Relaxed crystal structures

Ca2OSe (R-3m), relaxed in r2SCAN:
{"group": "R-3m", "cell": {"a": 3.77, "c": 18.871}, "sites": [["Ca", "6c", 0, 0, 0.264], ["O", "3a", 0, 0, 0], ["Se", "3b", 0, 0, 0.5]]}

Ca2OSe (P4/nmm), relaxed in r2SCAN:
{"group": "P4/nmm", "origin": 2, "cell": {"a": 4.358, "c": 8.686}, "sites": [["Ca", "2a", 0.75, 0.25, 0], ["O", "2c", 0.25, 0.25, 0.0842], ["Ca", "2c", 0.25, 0.25, 0.3395], ["Se", "2c", 0.25, 0.25, 0.6838]]}

Ca2OSe (P4/nmm), relaxed in r2SCAN:
{"group": "P4/nmm", "origin": 2, "cell": {"a": 4.462, "c": 25.908}, "sites": [["O", "2a", 0.75, 0.25, 0], ["Ca", "2c", 0.25, 0.25, -0.0062], ["Ca", "4f", 0.75, 0.25, 0.1092], ["O", "2c", 0.25, 0.25, 0.1308], ["O", "2c", 0.25, 0.25, 0.909], ["Ca", "2c", 0.25, 0.25, 0.2201], ["Se", "2c", 0.25, 0.25, 0.7829], ["Se", "2c", 0.25, 0.25, 0.332], ["Ca", "2c", 0.25, 0.25, 0.6688], ["Ca", "2c", 0.25, 0.25, 0.4441], ["Se", "2c", 0.25, 0.25, 0.5563]]}

Ca2OSe (Pnma), relaxed in r2SCAN:
{"group": "Pnma", "cell": {"a": 6.554, "b": 3.976, "c": 12.253}, "sites": [["Ca", "4c", 0.3554, 0.25, 0.2487], ["Ca", "4c", 0.3093, 0.25, 0.5256], ["O", "4c", 0.5817, 0.25, 0.3933], ["Se", "4c", 0.8976, 0.25, 0.6354]]}

Ca2OTe (Cmcm), relaxed in r2SCAN:
{"group": "Cmcm", "cell": {"a": 4.05, "b": 13.984, "c": 6.786}, "sites": [["Ca", "4a", 0, 0, 0], ["Ca", "4c", 0, 0.3192, 0.25], ["O", "4c", 0, 0.8958, 0.25], ["Te", "4c", 0, 0.633, 0.25]]}

Ca2OSe (P-1), relaxed in r2SCAN:
{"group": "P-1", "cell": {"a": 5.947, "b": 9.459, "c": 28.331, "alpha": 90.11, "beta": 86.41, "gamma": 68.12}, "sites": [["Ca", "1a", 0, 0, 0], ["Ca", "1c", 0, 0.5, 0], ["O", "2i", 0.0026, 0.2496, -0.0016], ["Ca", "2i", 0.3869, 0.1529, 0.0349], ["Ca", "2i", 0.3813, 0.6541, 0.0362], ["O", "2i", 0.3853, 0.4042, 0.0376], ["O", "2i", 0.3804, 0.903, 0.0385], ["Ca", "2i", 0.7862, 0.3057, 0.0784], ["Ca", "2i", 0.7766, 0.8057, 0.0798], ["O", "2i", 0.7775, 0.5584, 0.0787], ["O", "2i", 0.7702, 0.0569, 0.0773], ["Ca", "2i", 0.1749, 0.4516, 0.1125], ["Ca", "2i", 0.1503, 0.9621, 0.1124], ["O", "2i", 0.1666, 0.7017, 0.1106], ["O", "2i", 0.1742, 0.2063, 0.1062], ["Ca", "2i", 0.515, 0.6276, 0.1466], ["Ca", "2i", 0.5138, 0.1249, 0.146], ["O", "2i", 0.4838, 0.887, 0.1527], ["O", "2i", 0.5549, 0.3667, 0.1495], ["Ca", "2i", 0.6674, 0.3185, 0.2268], ["Ca", "2i", 1.0056, 0.6467, 0.2455], ["Ca", "2i", 0.3591, -0.044, 0.2323], ["Se", "2i", 0.1655, 0.3129, 0.2323], ["Se", "2i", 0.5097, 0.6386, 0.2465], ["Se", "2i", 0.8533, -0.0218, 0.2286], ["Se", "2i", 0.636, 0.319, 0.3404], ["Se", "2i", 0.9704, 0.655, 0.3452], ["Se", "2i", 0.3098, -0.0153, 0.3407], ["Ca", "2i", 0.1382, 0.316, 0.3392], ["Ca", "2i", 0.4713, 0.6517, 0.3475], ["Ca", "2i", 0.8065, -0.0086, 0.3401], ["Ca", "2i", 0.6018, 0.3271, 0.4454], ["Ca", "2i", 0.9347, 0.6627, 0.4497], ["Ca", "2i", 0.2689, -0.0038, 0.447], ["Se", "2i", 0.1008, 0.329, 0.4457], ["Se", "2i", 0.4348, 0.6625, 0.4499], ["Se", "2i", 0.7697, -0.0052, 0.4468]]}

Ca2OSe (Cmcm), relaxed in r2SCAN:
{"group": "Cmcm", "cell": {"a": 4.011, "b": 36.526, "c": 4.587}, "sites": [["Ca", "4c", 0, 0.0334, 0.25], ["O", "4c", 0, 0.9703, 0.25], ["Ca", "4c", 0, 0.4377, 0.25], ["O", "4c", 0, 0.5664, 0.25], ["Ca", "4c", 0, 0.6292, 0.25], ["Se", "4c", 0, 0.8716, 0.25], ["Se", "4c", 0, 0.71, 0.25], ["Ca", "4c", 0, 0.7902, 0.25]]}

Ca2OSe (Pmmm), relaxed in r2SCAN:
{"group": "Pmmm", "cell": {"a": 3.984, "b": 4.604, "c": 17.861}, "sites": [["Ca", "1a", 0, 0, 0], ["Se", "1f", 0.5, 0.5, 0], ["O", "2q", 0, 0, 0.1284], ["Ca", "2r", 0, 0.5, 0.141], ["Ca", "2s", 0.5, 0, 0.1958], ["O", "2t", 0.5, 0.5, 0.2086], ["Ca", "2t", 0.5, 0.5, 0.3356], ["Se", "2q", 0, 0, 0.3327], ["Se", "1h", 0.5, 0.5, 0.5], ["Ca", "1c", 0, 0, 0.5]]}

Ca2OSe (C2/m), relaxed in r2SCAN:
{"group": "C2/m", "cell": {"a": 20.357, "b": 3.966, "c": 8.929, "beta": 115.27}, "sites": [["O", "4i", 0.0522, 0, 0.8975], ["O", "4i", 0.3155, 0, 0.143], ["Ca", "4i", 0.1835, 0, -0.0195], ["Ca", "4i", 0.4459, 0, 0.2667], ["Ca", "4i", 0.0721, 0, 0.171], ["Ca", "4i", 0.3056, 0, 0.3878], ["Se", "4i", 0.0832, 0, 0.5018], ["Se", "4i", 0.3145, 0, 0.7427]]}

Ca2OSe (P4/nmm), relaxed in r2SCAN:
{"group": "P4/nmm", "origin": 2, "cell": {"a": 4.278, "c": 10.113}, "sites": [["O", "2a", 0.75, 0.25, 0], ["Ca", "2c", 0.25, 0.25, 0.0643], ["Se", "2c", 0.25, 0.25, 0.36], ["Ca", "2c", 0.25, 0.25, 0.6473]]}
